Relaxed structures: Fd-3m CoAl2O4(110) on P-4m2 AlGaAs2(112) [zincblende (110)]

1 cell of CoAl2O4(110) on 1 of AlGaAs2(112), with [1-10] along [1-10]; the film is strained by −0.8% and −0.9% in the plane and +0.7% along its normal. The learned potential PET-MAD placed the film on the substrate, for up to three pairs of terminations. DFT then relaxed up to 6 Å on each side of the interface, with the rest of the substrate held and the rest of the film rigid, and the same atoms of each slab alone.

The interface (39 Al, 22 As, 14 Co, 11 Ga and 56 O atoms), relaxed in r2SCAN+rVV10:
142
Lattice="5.6511 0 0 0 8.0066 0 0 0 56" pbc="T T F"
As 4.044 1.961 6.983
As 4.072 5.956 6.993
Ga 5.232 3.949 7.669
Al 5.232 7.971 7.657
Ga 2.84 1.949 9.142
Al 2.84 5.964 9.117
As 1.424 3.96 9.241
As 1.417 7.957 9.227
As 4.22 1.963 11.209
Al 5.641 3.962 11.237
As 4.205 5.951 11.19
Ga 5.63 7.954 11.235
Al 2.825 1.95 13.218
As 1.413 3.95 13.216
Ga 2.825 5.953 13.218
As 1.413 7.957 13.22
As 4.238 1.955 15.217
Ga 0 3.959 15.22
As 4.238 5.963 15.222
Al 0 7.962 15.22
Ga 2.825 1.965 17.221
As 1.413 3.969 17.223
Al 2.825 5.968 17.221
As 1.413 7.968 17.219
As 4.238 1.974 19.225
Al 0 3.974 19.223
As 4.238 5.973 19.221
Ga 0 7.977 19.223
Al 2.825 1.98 21.224
As 1.413 3.979 21.222
Ga 2.825 5.983 21.224
As 1.413 7.987 21.226
As 4.238 1.968 23.213
Ga 5.639 3.978 23.203
As 4.227 5.986 23.247
Al 0.004 7.979 23.225
As 1.398 3.957 25.185
As 1.431 7.986 25.227
Ga 2.876 1.995 25.255
Al 2.808 5.95 25.256
Ga 5.447 0.18 27.019
Al 5.542 3.929 27.097
As 4.002 2.042 27.408
As 4.104 5.973 27.364
O 0.917 4.395 28.49
O 0.8 7.955 28.828
Al 0.775 6.093 28.905
Co 3.667 5.151 29.906
Co 0.89 3.144 30.009
O 2.112 6.296 30.136
Al 2.169 0.205 30.218
O 2.346 1.957 30.208
O 5.226 6.277 30.248
Al 5.197 0.203 30.289
O 5.065 1.963 30.261
O 3.672 0.184 31.257
Al 3.685 2.199 31.423
O 0.881 7.985 31.492
O 3.686 4.079 31.613
Al 0.871 6.115 31.626
O 0.871 4.259 31.692
Al 5.1 4.133 32.948
Co 0.866 1.206 33.021
O 2.465 2.257 32.96
O 4.918 2.258 32.966
Al 2.287 4.132 32.952
O 2.134 6.032 32.993
O 5.258 6.033 33.006
Co 3.695 7.171 32.956
O 3.694 4.043 34.226
O 0.869 4.24 34.225
Al 3.694 2.14 34.4
Al 0.868 6.144 34.401
O 0.869 0.041 34.575
O 3.695 0.236 34.575
Al 2.281 0.139 35.837
Al 5.107 0.139 35.837
O 2.448 2.047 35.838
O 4.939 2.047 35.837
Co 0.868 3.159 35.836
Co 3.693 5.125 35.837
O 2.114 6.238 35.837
O 5.274 6.236 35.837
O 0.869 0.04 37.099
O 3.695 0.236 37.099
Al 3.694 2.14 37.274
Al 0.869 6.144 37.274
O 3.694 4.045 37.448
O 0.869 4.24 37.448
Co 0.868 1.121 38.711
O 2.448 2.233 38.71
O 4.94 2.235 38.71
Al 2.282 4.143 38.71
Al 5.107 4.142 38.71
O 2.114 6.05 38.711
O 5.273 6.051 38.711
Co 3.694 7.162 38.71
O 3.694 4.043 39.973
O 0.869 4.24 39.972
Al 3.694 2.14 40.147
Al 0.868 6.144 40.148
O 0.869 0.041 40.322
O 3.695 0.236 40.322
Al 2.281 0.139 41.583
Al 5.107 0.139 41.584
O 2.448 2.047 41.584
O 4.939 2.047 41.584
Co 0.868 3.159 41.583
Co 3.693 5.125 41.584
O 2.114 6.238 41.584
O 5.274 6.236 41.584
O 0.869 0.04 42.846
O 3.695 0.236 42.845
Al 3.694 2.14 43.021
Al 0.869 6.144 43.02
O 3.694 4.045 43.195
O 0.869 4.24 43.195
Co 0.868 1.214 44.388
O 2.145 6.041 44.425
O 5.241 6.041 44.426
O 2.462 2.245 44.453
O 4.926 2.245 44.453
Al 2.268 4.115 44.462
Al 5.12 4.115 44.461
Co 3.694 7.204 44.468
O 3.694 4.034 45.732
O 0.868 4.28 45.743
Al 0.867 6.128 45.782
O 0.867 7.997 45.906
Al 3.695 2.189 46.032
O 3.697 0.225 46.181
Co 3.691 5.226 47.142
Al 2.148 0.268 47.184
Al 5.242 0.267 47.189
O 2.186 6.335 47.25
O 2.342 2.016 47.252
O 5.047 2.017 47.255
O 5.202 6.33 47.259
Co 0.87 3.207 47.713
Al 0.873 6.156 48.489
O 0.87 7.968 48.534
O 0.886 4.569 49.037

The strained slab of Fd-3m CoAl2O4(110) alone (28 Al, 14 Co and 56 O atoms), relaxed in r2SCAN+rVV10:
98
Lattice="5.6511 0 0 0 8.0066 0 0 0 34.56" pbc="T T F"
O 0.875 4.577 6.955
O 0.87 7.979 7.442
Al 0.871 6.17 7.497
Co 0.87 3.259 8.339
O 2.34 2.039 8.737
O 5.05 2.04 8.736
Co 3.694 5.171 8.745
O 2.191 6.338 8.735
O 5.199 6.337 8.732
Al 2.149 0.285 8.786
Al 5.241 0.285 8.784
O 3.695 0.25 9.792
Al 3.695 2.205 9.959
O 0.869 0.004 10.062
O 0.87 4.286 10.238
Al 0.869 6.141 10.192
O 3.695 4.055 10.255
O 2.467 2.259 11.53
O 4.923 2.26 11.53
Al 2.273 4.13 11.526
Al 5.117 4.13 11.526
Co 3.695 7.212 11.496
Co 0.869 1.216 11.593
O 2.139 6.048 11.561
O 5.25 6.048 11.561
O 3.695 4.052 12.794
O 0.87 4.248 12.794
Al 3.695 2.149 12.969
Al 0.869 6.152 12.969
O 0.87 0.049 13.143
O 3.696 0.245 13.143
Al 2.282 0.147 14.405
Al 5.108 0.147 14.405
O 2.449 2.056 14.406
O 4.94 2.055 14.406
Co 0.869 3.168 14.405
Co 3.694 5.133 14.406
O 2.115 6.246 14.405
O 5.275 6.245 14.405
O 0.87 0.048 15.668
O 3.696 0.245 15.667
Al 3.695 2.149 15.843
Al 0.869 6.152 15.842
O 3.695 4.053 16.017
O 0.87 4.248 16.017
Co 0.869 1.13 17.279
O 2.449 2.241 17.279
O 4.941 2.243 17.279
Al 2.283 4.151 17.279
Al 5.108 4.151 17.279
O 2.115 6.059 17.279
O 5.274 6.059 17.279
Co 3.695 7.171 17.278
O 3.695 4.052 18.541
O 0.87 4.248 18.54
Al 3.695 2.149 18.715
Al 0.869 6.152 18.716
O 0.87 0.049 18.89
O 3.696 0.245 18.89
Al 2.282 0.147 20.152
Al 5.108 0.147 20.152
O 2.449 2.056 20.152
O 4.94 2.055 20.152
Co 0.869 3.168 20.151
Co 3.694 5.133 20.152
O 2.115 6.246 20.152
O 5.275 6.245 20.152
O 0.87 0.048 21.414
O 3.696 0.245 21.413
Al 3.695 2.149 21.589
Al 0.869 6.152 21.588
O 3.695 4.053 21.763
O 0.87 4.248 21.763
Co 0.869 1.222 22.957
O 2.463 2.254 23.021
O 4.926 2.254 23.022
Al 2.269 4.123 23.03
Al 5.121 4.123 23.029
O 2.146 6.05 22.994
O 5.242 6.049 22.994
Co 3.695 7.212 23.037
O 3.695 4.042 24.301
O 0.869 4.289 24.311
Al 0.868 6.136 24.35
O 0.868 -0.001 24.474
Al 3.696 2.198 24.601
O 3.697 0.233 24.749
Co 3.692 5.234 25.71
Al 2.148 0.276 25.752
Al 5.243 0.276 25.758
O 2.343 2.025 25.82
O 5.048 2.026 25.823
O 2.186 6.343 25.818
O 5.203 6.339 25.828
Co 0.871 3.215 26.282
Al 0.874 6.164 27.057
O 0.871 7.976 27.102
O 0.887 4.577 27.605
